Relaxed crystal structures

MnScO(AsO4) (C2/c), relaxed in r2SCAN+U:
{"group": "C2/c", "cell": {"a": 8.127, "b": 8.112, "c": 7.558, "beta": 122.74}, "sites": [["Mn", "4b", 0, 0.5, 0], ["Sc", "4c", 0.25, 0.25, 0], ["As", "4e", 0, 0.1248, 0.25], ["O", "4e", 0, 0.6421, 0.25], ["O", "8f", 0.0704, 0.2494, 0.1249], ["O", "8f", 0.8078, 1.0027, 0.0901]]}

MnFeO(AsO4) (C2/c), relaxed in r2SCAN+U:
{"group": "C2/c", "cell": {"a": 7.946, "b": 7.983, "c": 7.411, "beta": 123.34}, "sites": [["Mn", "4b", 0, 0.5, 0], ["Fe", "4c", 0.25, 0.25, 0], ["As", "4e", 0, 0.1244, 0.25], ["O", "4e", 0, 0.6564, 0.25], ["O", "8f", 0.0859, 0.254, 0.1385], ["O", "8f", 0.8048, 1.0017, 0.0736]]}
